Relaxed point defects in Dy3NTe3 (P21/c)

Each is one defect in a periodic cell, named by the atoms that it adds and removes. Nearby atoms may have rearranged, and its site needn't be the most stable one. Unless it was free, the lattice is the bulk crystal's, which may come from another functional.

Te in place of one N atom (Dy24N7Te25, charge +2, atomic moments summing to 0.7 μB), relaxed in r2SCAN+rVV10:
56
Lattice="-5.26 0 -8.1201 0 -11.8867 0 -10.8522 0 8.1515" pbc="T T T"
Te -5.77 -8.721 -6.564
Te -6.222 -2.834 -5.633
Dy -8.417 -9.405 -5.278
Dy -5.524 -11.611 -5.184
N -7.761 -11.476 -5.035
Te -8.6 -6.139 -4.723
Te -10.301 -2.23 -4.16
Te -2.822 -10.015 -3.845
Te -4.851 -5.738 -3.463
N -5.645 -0.413 -3.053
Dy -7.914 -0.258 -2.903
Dy -5.01 -2.475 -2.839
Te -7.096 -9.097 -2.51
Dy -9.944 -4.839 -2.352
Dy -2.198 -4.837 -2.434
Dy -12.669 -10.914 -1.671
Dy -4.775 -10.881 -1.617
Te -7.608 -3.122 -1.478
Dy -1.78 -8.528 -1.229
Dy -9.761 -8.403 -1.222
N -1.265 -6.379 -1.165
Dy -6.859 -6.193 -1.09
N -9.124 -6.324 -0.956
Te -1.965 -11.69 -0.614
Te -9.931 -11.634 -0.584
Te -11.591 -3.38 -0.161
Te -3.69 -3.697 -0.126
Te -4.433 -8.176 0.137
Te -12.335 -8.542 0.431
Te -14.196 -11.88 0.692
Te -14.41 -5.736 0.67
Te -6.094 -0.241 0.706
Dy -1.396 -5.735 0.976
N -7.013 -5.506 1.043
Dy -9.25 -5.671 1.167
Dy -14.395 -2.897 1.165
Dy -6.39 -3.42 1.323
Te -8.361 -8.745 1.51
Dy -3.349 -1.058 1.696
Dy -11.368 -0.878 1.752
Dy -6.085 -6.955 2.396
Te -9.078 -2.783 2.542
Dy -14.217 -7.503 2.898
Dy -8.155 -11.667 2.989
Dy -10.882 -9.306 2.991
N -10.389 -11.417 3.147
Te -11.491 -6.127 3.374
Te -13.11 -2.223 3.913
Te -5.848 -9.577 4.253
Te -7.375 -5.729 4.801
N -8.37 -0.454 5.122
Dy -7.789 -2.549 5.309
Dy -10.634 -0.251 5.257
Te -9.842 -9.16 5.848
Dy -10.059 -6.198 6.066
Te -10.538 -3.116 6.527

Te in place of one Dy atom (Dy23N8Te25, charge +1), loosely relaxed in r2SCAN+rVV10:
56
Lattice="-5.26 0 -8.1201 0 -11.8867 0 -10.8522 0 8.1515" pbc="T T T"
Dy -6.535 -5.706 -6.992
Te -5.672 -8.684 -6.562
Te -6.087 -2.754 -5.594
Dy -8.379 -9.408 -5.308
Dy -5.432 -11.558 -5.149
N -7.694 -11.477 -5.037
Te -8.636 -6.192 -4.709
Te -10.254 -2.266 -4.177
Te -3.039 -9.541 -3.892
Te -4.77 -5.684 -3.444
N -5.574 -0.397 -3.034
Dy -7.854 -0.26 -2.896
Dy -4.854 -2.44 -2.754
Te -7.114 -9.093 -2.521
Dy -2.055 -5.037 -2.378
Dy -9.961 -4.886 -2.375
Dy -12.765 -10.848 -1.616
Dy -4.745 -10.801 -1.632
Te -7.553 -3.155 -1.524
Dy -1.688 -8.518 -1.212
Dy -9.775 -8.419 -1.243
Dy -6.847 -6.215 -1.11
N -1.087 -6.418 -0.993
N -9.111 -6.345 -0.974
Te -1.979 -11.643 -0.672
Te -10.004 -11.646 -0.625
Te -3.599 -3.728 -0.083
Te -11.67 -3.629 -0.114
Te -4.411 -8.159 0.14
Te -12.504 -8.156 0.155
Te -6.052 -0.226 0.714
Te -14.13 -0.222 0.772
N -15.092 -5.516 0.937
N -6.998 -5.524 1.027
Te -14.521 -3.521 1.014
Dy -9.254 -5.683 1.164
Dy -6.331 -3.453 1.283
Te -8.503 -8.725 1.533
Dy -3.292 -1.053 1.685
Dy -11.383 -1.043 1.727
Dy -6.14 -6.993 2.413
Dy -14.123 -6.9 2.425
Te -8.982 -2.767 2.536
Dy -11.172 -9.38 2.81
Dy -8.232 -11.593 2.954
N -10.5 -11.449 3.089
Te -11.362 -6.183 3.467
Te -12.819 -2.379 4.125
Te -5.846 -9.614 4.225
Te -7.484 -5.688 4.776
N -8.394 -0.405 5.101
Dy -10.645 -0.167 5.23
Dy -7.739 -2.477 5.313
Te -9.875 -9.102 5.612
Te -10.6 -3.086 6.557
Dy -9.707 -6.276 6.908

Te in place of one Dy atom (Dy23N8Te25, charge -1), loosely relaxed in r2SCAN+rVV10:
56
Lattice="-5.26 0 -8.1201 0 -11.8867 0 -10.8522 0 8.1515" pbc="T T T"
Dy -6.562 -5.653 -7.108
Te -5.702 -8.664 -6.641
Te -6.076 -2.821 -5.607
Dy -8.342 -9.44 -5.374
Dy -5.392 -11.638 -5.159
N -7.669 -11.501 -5.066
Te -8.619 -6.19 -4.741
Te -10.227 -2.301 -4.162
Te -3.113 -9.537 -3.933
Te -4.717 -5.724 -3.361
N -5.639 -0.418 -3.015
Dy -7.891 -0.261 -2.937
Dy -4.984 -2.493 -2.774
Te -7.105 -9.102 -2.552
Dy -1.937 -4.8 -2.498
Dy -9.953 -4.924 -2.385
Dy -12.787 -10.817 -1.631
Dy -4.755 -10.848 -1.64
Te -7.643 -3.146 -1.437
Dy -1.761 -8.404 -1.321
Dy -9.758 -8.457 -1.243
N -1.152 -6.322 -1.108
Dy -6.835 -6.215 -1.105
N -9.092 -6.381 -0.993
Te -10.035 -11.683 -0.635
Te -1.969 -11.579 -0.643
Te -3.635 -3.695 -0.118
Te -11.667 -3.725 -0.046
Te -4.455 -8.185 0.123
Te -12.46 -8.081 0.119
Te -14.127 -0.062 0.708
N -15.175 -5.624 0.845
Te -6.026 -0.228 0.757
N -6.994 -5.548 1.031
Dy -9.258 -5.698 1.147
Dy -6.335 -3.477 1.328
Te -8.517 -8.751 1.544
Te -14.165 -3.961 1.561
Dy -11.482 -1.058 1.738
Dy -3.243 -1.104 1.671
Dy -6.127 -7.022 2.409
Dy -14.15 -6.866 2.398
Te -8.995 -2.764 2.537
Dy -11.226 -9.435 2.799
Dy -8.279 -11.622 2.953
N -10.529 -11.488 3.095
Te -11.295 -6.252 3.484
Te -13.106 -1.995 4.134
Te -5.803 -9.637 4.211
Te -7.444 -5.692 4.739
N -8.383 -0.397 5.082
Dy -10.663 -0.279 5.253
Dy -7.765 -2.47 5.356
Te -9.927 -9.125 5.61
Te -10.411 -3.147 6.533
Dy -9.755 -6.184 6.812

Te in place of one Dy atom (Dy23N8Te25, charge -3), loosely relaxed in r2SCAN+rVV10:
56
Lattice="-5.26 0 -8.1201 0 -11.8867 0 -10.8522 0 8.1515" pbc="T T T"
Dy -6.472 -5.475 -7.061
Te -5.695 -8.579 -6.623
Te -6.527 -2.665 -5.716
Dy -5.526 -11.603 -5.299
Dy -8.324 -9.306 -5.305
N -7.778 -11.398 -5.08
Te -8.629 -6.139 -4.847
Te -10.35 -2.25 -4.266
Te -3.086 -9.552 -3.919
Te -4.606 -5.941 -3.16
Dy -4.975 -2.661 -3.209
N -5.624 -0.498 -3.186
Dy -7.873 -0.365 -2.999
Te -7.099 -9.18 -2.51
Dy -1.825 -4.737 -2.501
Dy -9.935 -4.929 -2.431
Dy -4.688 -11.003 -1.771
Dy -12.77 -10.801 -1.624
Te -7.547 -3.24 -1.617
Dy -1.763 -8.264 -1.309
Dy -9.763 -8.499 -1.245
Dy -6.855 -6.291 -1.106
N -9.101 -6.424 -1.045
N -1.049 -6.214 -1.047
Te -10.067 -11.727 -0.65
Te -1.891 -11.468 -0.574
Te -3.7 -3.538 -0.271
Te -11.481 -3.695 -0.236
Te -12.432 -8.051 0.148
Te -4.491 -8.348 0.171
Te -6.247 -0.261 0.545
Te -13.993 -11.834 0.832
N -7.036 -5.555 0.997
Dy -9.328 -5.696 1.085
N -15.115 -5.508 1.066
Dy -6.362 -3.463 1.181
Te -8.529 -8.781 1.549
Dy -3.467 -0.907 1.624
Dy -11.478 -1.231 1.776
Te -14.068 -3.819 2.271
Dy -6.162 -7 2.389
Dy -14.094 -6.809 2.483
Te -8.992 -2.849 2.582
Dy -11.242 -9.553 2.775
Dy -8.252 -11.703 2.965
N -10.489 -11.584 3.104
Te -11.22 -6.344 3.536
Te -5.824 -9.615 4.194
Te -13.02 -1.847 4.351
Te -7.447 -5.735 4.755
N -8.342 -0.409 5.124
Dy -10.592 -0.253 5.309
Dy -7.722 -2.508 5.425
Te -9.929 -9.118 5.639
Te -10.33 -3.08 6.744
Dy -9.62 -6.068 7.06

Te in place of one Dy atom (Dy23N8Te25, charge -5), relaxed in r2SCAN+rVV10:
56
Lattice="-5.26 0 -8.1201 0 -11.8867 0 -10.8522 0 8.1515" pbc="T T T"
Dy -6.422 -5.714 -7.048
Te -5.724 -8.675 -6.454
Te -6.286 -2.703 -5.784
Dy -5.456 -11.618 -5.176
N -7.681 -11.398 -4.852
Dy -8.232 -9.316 -4.883
Te -8.645 -6.116 -4.786
Te -10.333 -2.301 -4.287
Te -3.041 -9.622 -3.848
Te -4.856 -5.564 -3.799
N -5.563 -0.559 -3.216
Dy -4.925 -2.503 -2.963
Dy -7.589 -0.219 -2.724
Dy -10.089 -4.972 -2.437
Dy -2.108 -5.112 -2.302
Te -6.945 -9.133 -2.142
Dy -12.833 -10.925 -1.663
Te -7.659 -3.237 -1.665
Dy -6.958 -6.157 -1.399
Dy -9.733 -8.542 -1.204
Dy -1.899 -8.639 -1.053
N -0.953 -6.477 -1.043
N -9.218 -6.422 -1.041
Te -10.093 -11.752 -0.708
Te -1.562 -11.703 -0.561
Te -4.061 -6.653 -0.529
Te -11.719 -3.752 -0.174
Te -3.529 -3.14 -0.246
Te -12.485 -8.298 0.139
Te -6.453 -0.522 0.563
Te -4.375 -9.643 0.721
N -7.006 -5.631 0.841
Te -14.057 -0.28 0.761
N -14.986 -5.593 0.905
Dy -9.205 -5.773 1.111
Dy -6.279 -3.534 1.143
Dy -14.458 -3.514 1.274
Te -8.552 -8.788 1.619
Dy -3.491 -0.563 1.615
Dy -11.353 -1.14 1.674
Dy -5.922 -7.185 1.979
Dy -14.146 -7.04 2.353
Te -9.021 -2.909 2.49
Dy -8.252 -11.704 2.931
Dy -11.245 -9.485 2.892
N -10.52 -11.557 3.058
Te -11.42 -6.217 3.402
Te -12.982 -2.443 3.91
Te -5.891 -9.559 4.304
Te -7.466 -5.827 4.524
N -8.411 -0.522 5.069
Dy -7.761 -2.606 5.245
Dy -10.695 -0.386 5.199
Te -9.949 -9.203 5.642
Te -10.417 -3.275 6.557
Dy -9.641 -6.293 6.904

Te in place of one Dy atom (Dy23N8Te25, charge -2, atomic moments summing to 0.7 μB), loosely relaxed in r2SCAN+rVV10:
56
Lattice="-5.26 0 -8.1201 0 -11.8867 0 -10.8522 0 8.1515" pbc="T T T"
Dy -6.565 -5.612 -7.098
Te -5.722 -8.68 -6.642
Te -6.256 -2.772 -5.576
Dy -8.351 -9.396 -5.348
Dy -5.43 -11.643 -5.192
N -7.702 -11.459 -5.068
Te -8.627 -6.183 -4.771
Te -10.268 -2.276 -4.193
Te -3.101 -9.563 -3.932
Te -4.708 -5.748 -3.326
N -5.633 -0.414 -3.043
Dy -7.889 -0.288 -2.956
Dy -4.983 -2.503 -2.847
Te -7.104 -9.105 -2.545
Dy -1.914 -4.803 -2.51
Dy -9.935 -4.899 -2.401
Dy -4.752 -10.861 -1.659
Dy -12.789 -10.821 -1.625
Te -7.599 -3.146 -1.468
Dy -1.77 -8.392 -1.314
Dy -9.758 -8.445 -1.248
N -1.151 -6.318 -1.099
Dy -6.834 -6.217 -1.102
N -9.082 -6.376 -1.011
Te -10.025 -11.649 -0.641
Te -1.971 -11.585 -0.647
Te -3.649 -3.663 -0.151
Te -11.483 -3.616 -0.196
Te -4.473 -8.211 0.137
Te -12.457 -8.082 0.122
Te -6.076 -0.227 0.719
Te -14.098 -0.064 0.733
N -15.207 -5.67 0.897
N -7.01 -5.532 1.028
Dy -9.287 -5.658 1.113
Dy -6.344 -3.455 1.296
Te -8.515 -8.743 1.542
Te -14.11 -4.062 1.7
Dy -11.456 -1.094 1.72
Dy -3.29 -1.058 1.674
Dy -6.149 -6.999 2.41
Dy -14.155 -6.903 2.42
Te -8.989 -2.785 2.566
Dy -11.214 -9.454 2.801
Dy -8.267 -11.637 2.967
N -10.515 -11.51 3.089
Te -11.257 -6.29 3.506
Te -13.081 -2.021 4.113
Te -5.823 -9.619 4.207
Te -7.436 -5.711 4.763
N -8.38 -0.408 5.097
Dy -10.657 -0.303 5.251
Dy -7.747 -2.49 5.386
Te -9.934 -9.141 5.624
Te -10.392 -3.148 6.597
Dy -9.744 -6.18 6.873

Te in place of one Dy atom (Dy23N8Te25, charge -4, atomic moments summing to 0.7 μB), relaxed in r2SCAN+rVV10:
56
Lattice="-5.26 0 -8.1201 0 -11.8867 0 -10.8522 0 8.1515" pbc="T T T"
Dy -6.432 -5.725 -7.063
Te -5.753 -8.686 -6.479
Te -6.287 -2.719 -5.768
Dy -5.451 -11.608 -5.181
N -7.7 -11.399 -4.896
Dy -8.271 -9.326 -4.938
Te -8.64 -6.122 -4.766
Te -10.308 -2.284 -4.271
Te -3.047 -9.618 -3.856
Te -4.826 -5.575 -3.724
N -5.582 -0.552 -3.227
Dy -4.92 -2.488 -2.948
Dy -7.612 -0.21 -2.753
Dy -10.074 -4.945 -2.433
Dy -2.057 -5.126 -2.336
Te -6.964 -9.112 -2.217
Dy -12.828 -10.924 -1.654
Te -7.646 -3.203 -1.62
Dy -6.951 -6.145 -1.359
Dy -9.734 -8.515 -1.222
Dy -1.824 -8.661 -1.119
N -0.935 -6.495 -1.065
N -9.201 -6.397 -1.038
Te -10.078 -11.726 -0.697
Te -1.615 -11.74 -0.594
Te -4.034 -6.765 -0.399
Te -11.713 -3.747 -0.165
Te -3.535 -3.28 -0.24
Te -12.491 -8.289 0.132
Te -4.523 -9.625 0.633
Te -6.381 -0.464 0.561
Te -14.071 -0.286 0.754
N -15.001 -5.599 0.927
N -7.007 -5.604 0.864
Dy -9.223 -5.751 1.111
Dy -6.29 -3.523 1.187
Dy -14.455 -3.519 1.281
Te -8.565 -8.771 1.603
Dy -3.437 -0.654 1.617
Dy -11.356 -1.132 1.669
Dy -5.978 -7.151 2.062
Dy -14.162 -7.051 2.365
Te -9.008 -2.88 2.489
Dy -8.252 -11.679 2.941
Dy -11.25 -9.487 2.872
N -10.518 -11.552 3.057
Te -11.424 -6.214 3.377
Te -12.978 -2.44 3.914
Te -5.9 -9.571 4.294
Te -7.465 -5.809 4.547
N -8.406 -0.514 5.068
Dy -10.688 -0.388 5.194
Dy -7.75 -2.593 5.256
Te -9.929 -9.194 5.612
Te -10.411 -3.283 6.556
Dy -9.615 -6.296 6.922

Dy in place of one N atom (Dy25N7Te24, charge +2, atomic moments summing to 1.4 μB), relaxed in r2SCAN+rVV10:
56
Lattice="-5.26 0 -8.1201 0 -11.8867 0 -10.8522 0 8.1515" pbc="T T T"
Te -5.782 -8.68 -6.67
Te -6.243 -2.826 -5.626
Dy -8.398 -9.405 -5.292
Dy -5.476 -11.612 -5.209
N -7.73 -11.457 -5.055
Te -8.563 -6.194 -4.554
Te -10.317 -2.233 -4.184
Te -3.071 -9.622 -3.967
Te -4.806 -5.672 -3.449
N -5.648 -0.379 -3.066
Dy -7.914 -0.233 -2.917
Dy -4.978 -2.446 -2.848
Te -7.124 -9.038 -2.49
Dy -2.055 -4.878 -2.468
Dy -9.899 -4.771 -2.353
Dy -12.711 -11.083 -1.682
Dy -4.793 -10.82 -1.665
Te -7.583 -3.107 -1.474
Dy -1.808 -8.502 -1.325
Dy -9.751 -8.449 -1.149
N -1.252 -6.379 -1.09
Dy -6.889 -6.153 -1.037
Te -2.037 -11.664 -0.716
N -9.355 -6.248 -0.732
Te -9.891 -11.544 -0.514
Te -11.648 -3.069 -0.323
Te -3.671 -3.657 -0.186
Dy -11.985 -5.914 0.07
Te -4.432 -8.097 0.156
Te -12.621 -8.721 0.316
Te -14.327 -0.347 0.607
Te -6.067 -0.162 0.727
Dy -1.621 -5.702 1.035
N -6.856 -5.489 1.107
Dy -14.413 -3.462 1.275
Dy -6.32 -3.354 1.286
Dy -9.028 -5.713 1.462
Te -8.419 -8.7 1.641
Dy -3.316 -1.037 1.671
Dy -11.514 -0.839 1.759
Te -9.101 -2.756 2.403
Dy -14.339 -7.074 2.499
Dy -5.998 -6.978 2.48
Dy -8.273 -11.631 2.934
Dy -11.08 -9.307 2.986
N -10.518 -11.395 3.166
Te -11.533 -6.083 3.224
Te -13.102 -2.244 3.928
Te -5.828 -9.638 4.29
Te -7.416 -5.846 5.006
N -8.437 -0.526 5.033
Dy -7.896 -2.627 5.161
Dy -10.678 -0.303 5.266
Te -9.877 -9.163 5.739
Te -10.485 -3.281 6.617
Dy -9.889 -6.302 6.907

Dy in place of one N atom (Dy25N7Te24, charge +4), relaxed in r2SCAN+rVV10:
56
Lattice="-5.26 0 -8.1201 0 -11.8867 0 -10.8522 0 8.1515" pbc="T T T"
Te -5.767 -8.714 -6.689
Te -6.329 -2.829 -5.634
Dy -5.492 -11.606 -5.19
Dy -8.333 -9.335 -5.134
N -7.739 -11.419 -4.983
Te -8.574 -6.154 -4.529
Te -10.361 -2.184 -4.11
Te -3.019 -9.717 -3.953
Te -4.761 -5.578 -3.71
N -5.648 -0.37 -3.043
Dy -4.982 -2.426 -2.862
Dy -7.903 -0.218 -2.842
Dy -2.047 -4.909 -2.541
Te -7.033 -8.904 -2.379
Dy -9.874 -4.728 -2.333
Dy -12.709 -11.133 -1.696
Dy -4.785 -10.832 -1.635
Te -7.542 -3.17 -1.432
Dy -1.759 -8.611 -1.349
Dy -9.752 -8.439 -1.145
N -1.262 -6.442 -1.146
Dy -6.116 -5.985 -0.953
Te -2.046 -11.739 -0.683
N -9.913 -6.224 -0.636
Te -9.89 -11.528 -0.485
Te -11.765 -3.051 -0.338
Te -3.741 -3.785 -0.228
Dy -12.003 -5.935 -0.067
Te -12.676 -8.74 0.272
Te -4.29 -8.14 0.283
Te -14.362 -0.306 0.627
Te -6.115 -0.192 0.702
Dy -1.691 -5.816 0.991
N -6.753 -5.497 1.11
Dy -8.949 -5.693 1.331
Dy -14.476 -3.308 1.331
Dy -6.318 -3.313 1.385
Te -8.387 -8.676 1.62
Dy -11.518 -0.83 1.747
Dy -3.365 -0.96 1.752
Te -9.135 -2.778 2.371
Dy -14.28 -7.263 2.5
Dy -6.002 -7.001 2.557
Dy -8.285 -11.639 2.924
Dy -11.045 -9.313 2.916
N -10.522 -11.394 3.145
Te -11.537 -6.049 3.083
Te -13.105 -2.218 3.933
Te -5.81 -9.644 4.311
Te -7.486 -5.811 4.964
N -8.483 -0.536 5.02
Dy -7.978 -2.643 5.149
Dy -10.712 -0.284 5.25
Te -9.851 -9.161 5.674
Te -10.544 -3.303 6.649
Dy -9.948 -6.342 6.842

Dy in place of one N atom (Dy25N7Te24, charge +6), relaxed in r2SCAN+rVV10:
56
Lattice="-5.26 0 -8.1201 0 -11.8867 0 -10.8522 0 8.1515" pbc="T T T"
Te -5.783 -8.662 -6.777
Te -6.318 -2.669 -5.509
Dy -3.495 -7.628 -5.374
Dy -8.453 -9.32 -5.336
Dy -5.579 -11.53 -5.183
N -7.807 -11.364 -5.044
Te -8.6 -6.05 -4.864
Te -10.397 -2.109 -4.085
Te -4.974 -5.521 -3.95
Te -2.88 -10.031 -3.92
N -5.713 -0.247 -3.025
Dy -7.993 -0.11 -2.891
Dy -5.048 -2.254 -2.686
Te -7.055 -8.906 -2.619
Dy -2.507 -4.928 -2.536
Dy -9.773 -4.782 -2.476
Dy -4.872 -10.734 -1.57
Dy -12.635 -10.975 -1.538
N -1.34 -6.474 -1.496
Dy -1.774 -8.655 -1.377
Te -7.612 -3.02 -1.411
Dy -9.667 -8.401 -1.224
Dy -6.776 -6.068 -1.146
N -9.066 -6.281 -1.01
Te -2.048 -11.7 -0.632
Te -9.901 -11.55 -0.423
Dy -12.799 -5.766 -0.307
Te -3.698 -3.683 -0.146
Te -11.307 -3.353 -0.075
Te -4.347 -7.967 0.029
Te -12.549 -8.583 0.401
Dy -1.585 -5.797 0.71
Te -6.137 -0.175 0.731
Te -14.155 -0.439 0.79
N -6.938 -5.47 1.033
Dy -9.144 -5.619 1.106
Dy -6.371 -3.371 1.381
Te -8.434 -8.65 1.602
Dy -3.404 -0.969 1.735
Dy -11.284 -0.983 1.875
Dy -14.372 -3.162 2.007
Dy -6.057 -6.98 2.334
Te -9.056 -2.918 2.831
Dy -10.942 -9.44 2.904
Te -11.869 -5.89 2.912
Dy -8.101 -11.703 3.12
N -10.37 -11.471 3.259
Te -5.827 -9.613 4.315
Te -12.853 -2.197 4.376
Te -7.308 -5.851 4.916
N -8.396 -0.512 5.272
Dy -10.611 -0.203 5.374
Dy -10.355 -6.3 5.452
Dy -7.739 -2.543 5.517
Te -9.789 -9.128 5.738
Te -10.05 -4.104 7.467

Dy in place of one N atom (Dy25N7Te24, charge -2, atomic moments summing to 1.4 μB), relaxed in r2SCAN+rVV10:
56
Lattice="-5.26 0 -8.1201 0 -11.8867 0 -10.8522 0 8.1515" pbc="T T T"
Te -5.72 -8.683 -6.636
Te -6.286 -2.817 -5.625
Dy -8.345 -9.333 -5.262
Dy -5.48 -11.599 -5.216
N -7.736 -11.431 -5.065
Te -8.584 -6.16 -4.512
Te -10.318 -2.267 -4.207
Te -3.078 -9.545 -3.961
Te -11.023 -9.655 -3.789
Te -4.82 -5.687 -3.474
N -5.63 -0.374 -3.077
Dy -4.996 -2.469 -2.869
Dy -7.905 -0.224 -2.936
Dy -2.093 -4.906 -2.492
Te -7.141 -9.058 -2.426
Dy -9.966 -4.779 -2.238
Dy -12.688 -11.116 -1.688
Dy -4.776 -10.796 -1.695
Te -7.602 -3.101 -1.503
Dy -1.774 -8.513 -1.293
N -1.293 -6.377 -1.079
Dy -9.797 -8.457 -0.982
Dy -6.955 -6.165 -1.046
Te -2.029 -11.675 -0.731
N -9.292 -6.272 -0.697
Te -9.845 -11.626 -0.541
Te -11.759 -3.036 -0.368
Te -3.667 -3.611 -0.204
Te -4.367 -8.116 0.201
Dy -11.923 -5.93 0.21
Te -12.58 -8.795 0.352
Te -14.373 -0.336 0.597
Te -6.063 -0.159 0.713
Dy -1.628 -5.729 1.044
N -6.809 -5.497 1.077
Dy -14.452 -3.484 1.203
Dy -6.333 -3.373 1.248
Dy -8.994 -5.79 1.538
Te -8.34 -8.77 1.677
Dy -3.328 -1.017 1.671
Dy -11.553 -0.824 1.733
Dy -14.282 -6.938 2.314
Te -9.136 -2.778 2.326
Dy -6.006 -6.987 2.497
Dy -8.308 -11.661 2.892
Dy -11.071 -9.256 2.989
N -10.536 -11.392 3.148
Te -11.453 -6.127 3.327
Te -13.142 -2.243 3.888
Te -7.444 -5.856 4.995
N -8.44 -0.532 4.998
Dy -7.912 -2.658 5.101
Dy -10.667 -0.262 5.244
Te -9.838 -9.149 5.768
Te -10.538 -3.217 6.547
Dy -9.912 -6.206 6.905

Dy in place of one N atom (Dy25N7Te24, charge -4), loosely relaxed in r2SCAN+rVV10:
56
Lattice="-5.26 0 -8.1201 0 -11.8867 0 -10.8522 0 8.1515" pbc="T T T"
Te -5.732 -8.712 -6.64
Te -6.32 -2.83 -5.632
Dy -8.334 -9.341 -5.256
Dy -5.469 -11.622 -5.206
N -7.725 -11.441 -5.063
Te -8.585 -6.165 -4.5
Te -10.327 -2.296 -4.203
Te -3.077 -9.529 -3.953
Te -10.982 -9.647 -3.762
Te -4.81 -5.691 -3.481
N -5.625 -0.381 -3.068
Dy -5.012 -2.5 -2.865
Dy -7.898 -0.24 -2.94
Dy -2.093 -4.891 -2.514
Te -7.136 -9.06 -2.407
Dy -9.98 -4.83 -2.226
Dy -12.664 -11.114 -1.677
Dy -4.774 -10.794 -1.695
Te -7.637 -3.101 -1.493
Dy -1.764 -8.542 -1.311
N -1.323 -6.398 -1.108
Dy -6.938 -6.15 -1.029
Dy -9.786 -8.438 -0.911
Te -2.04 -11.678 -0.734
N -9.217 -6.284 -0.668
Te -9.819 -11.602 -0.533
Te -11.767 -3.051 -0.359
Te -3.688 -3.603 -0.233
Dy -11.981 -5.975 0.131
Te -4.355 -8.111 0.214
Te -12.569 -8.855 0.39
Te -14.374 -0.346 0.587
Te -6.047 -0.152 0.727
Dy -1.679 -5.756 0.998
N -6.783 -5.487 1.087
Dy -14.476 -3.509 1.202
Dy -6.314 -3.357 1.239
Dy -8.982 -5.782 1.556
Te -8.319 -8.761 1.717
Dy -3.318 -1.031 1.676
Dy -11.553 -0.812 1.737
Dy -14.319 -6.904 2.26
Te -9.122 -2.741 2.313
Dy -5.993 -6.972 2.513
Dy -8.308 -11.655 2.898
Dy -11.063 -9.233 3.011
N -10.529 -11.38 3.16
Te -11.496 -6.097 3.262
Te -13.175 -2.221 3.86
Te -7.461 -5.829 4.975
N -8.424 -0.516 5
Dy -7.912 -2.661 5.095
Dy -10.644 -0.239 5.26
Te -9.809 -9.128 5.78
Te -10.548 -3.196 6.539
Dy -9.947 -6.176 6.87

Dy in place of one N atom (Dy25N7Te24, charge +3, atomic moments summing to 0.7 μB), loosely relaxed in r2SCAN+rVV10:
56
Lattice="-5.26 0 -8.1201 0 -11.8867 0 -10.8522 0 8.1515" pbc="T T T"
Te -5.772 -8.732 -6.686
Te -6.315 -2.815 -5.642
Dy -5.483 -11.619 -5.203
Dy -8.332 -9.346 -5.149
N -7.739 -11.429 -4.992
Te -8.574 -6.169 -4.518
Te -10.354 -2.189 -4.117
Te -3.057 -9.636 -3.959
Te -4.765 -5.584 -3.69
N -5.642 -0.371 -3.051
Dy -4.974 -2.428 -2.879
Dy -7.897 -0.215 -2.851
Dy -2.041 -4.921 -2.541
Te -7.038 -8.916 -2.388
Dy -9.861 -4.73 -2.327
Dy -12.72 -11.135 -1.687
Dy -4.78 -10.829 -1.649
Te -7.535 -3.161 -1.433
Dy -1.762 -8.584 -1.342
Dy -9.738 -8.437 -1.139
N -1.282 -6.432 -1.133
Dy -6.13 -5.985 -0.945
Te -2.055 -11.741 -0.699
N -9.867 -6.227 -0.639
Te -9.884 -11.525 -0.49
Te -11.735 -3.049 -0.352
Te -3.751 -3.79 -0.233
Dy -11.979 -5.938 -0.066
Te -12.646 -8.749 0.276
Te -4.319 -8.157 0.281
Te -14.371 -0.35 0.608
Te -6.109 -0.184 0.71
Dy -1.671 -5.779 1.009
N -6.748 -5.49 1.124
Dy -8.943 -5.697 1.341
Dy -14.46 -3.464 1.303
Dy -6.317 -3.307 1.383
Te -8.397 -8.676 1.635
Dy -3.357 -0.974 1.743
Dy -11.543 -0.838 1.742
Dy -14.317 -7.174 2.415
Te -9.127 -2.776 2.376
Dy -6.002 -6.999 2.568
Dy -8.306 -11.635 2.919
Dy -11.078 -9.304 2.942
N -10.541 -11.391 3.144
Te -11.533 -6.039 3.08
Te -13.11 -2.231 3.922
Te -5.805 -9.648 4.317
Te -7.487 -5.814 4.981
N -8.483 -0.535 5.014
Dy -7.977 -2.644 5.158
Dy -10.714 -0.281 5.25
Te -9.853 -9.148 5.689
Te -10.55 -3.291 6.639
Dy -9.939 -6.308 6.941

Dy in place of one N atom (Dy25N7Te24, charge +1, atomic moments summing to 2.1 μB), relaxed in r2SCAN+rVV10:
56
Lattice="-5.26 0 -8.1201 0 -11.8867 0 -10.8522 0 8.1515" pbc="T T T"
Te -5.776 -8.67 -6.653
Te -6.251 -2.813 -5.627
Dy -8.388 -9.38 -5.265
Dy -5.477 -11.595 -5.207
N -7.731 -11.444 -5.059
Te -8.579 -6.164 -4.528
Te -10.311 -2.253 -4.203
Te -3.091 -9.577 -3.956
Te -4.807 -5.692 -3.476
N -5.639 -0.383 -3.07
Dy -4.97 -2.454 -2.86
Dy -7.907 -0.242 -2.924
Te -7.151 -9.054 -2.458
Dy -2.076 -4.896 -2.481
Dy -9.946 -4.763 -2.271
Dy -12.682 -11.112 -1.677
Dy -4.794 -10.815 -1.672
Te -7.571 -3.119 -1.491
Dy -1.805 -8.507 -1.305
Dy -9.804 -8.459 -1.081
N -1.269 -6.38 -1.082
Dy -6.918 -6.177 -1.05
Te -2.036 -11.672 -0.729
N -9.326 -6.268 -0.712
Te -9.847 -11.588 -0.527
Te -11.699 -3.043 -0.352
Te -3.656 -3.643 -0.19
Dy -12.012 -5.92 0.095
Te -4.427 -8.104 0.174
Te -12.575 -8.778 0.348
Te -14.357 -0.319 0.605
Te -6.069 -0.166 0.724
Dy -1.607 -5.705 1.047
N -6.845 -5.498 1.099
Dy -14.415 -3.41 1.239
Dy -6.313 -3.367 1.268
Dy -9.018 -5.729 1.47
Te -8.414 -8.715 1.668
Dy -3.32 -1.023 1.668
Dy -11.524 -0.819 1.74
Dy -14.286 -7.027 2.398
Te -9.105 -2.757 2.367
Dy -5.995 -6.974 2.494
Dy -8.278 -11.633 2.924
Dy -11.087 -9.301 3.021
N -10.521 -11.398 3.166
Te -11.491 -6.094 3.253
Te -13.093 -2.243 3.91
Te -5.824 -9.643 4.302
Te -7.428 -5.851 5
N -8.43 -0.53 5.022
Dy -7.892 -2.638 5.126
Dy -10.667 -0.301 5.264
Te -9.861 -9.169 5.768
Te -10.494 -3.263 6.576
Dy -9.91 -6.271 6.875
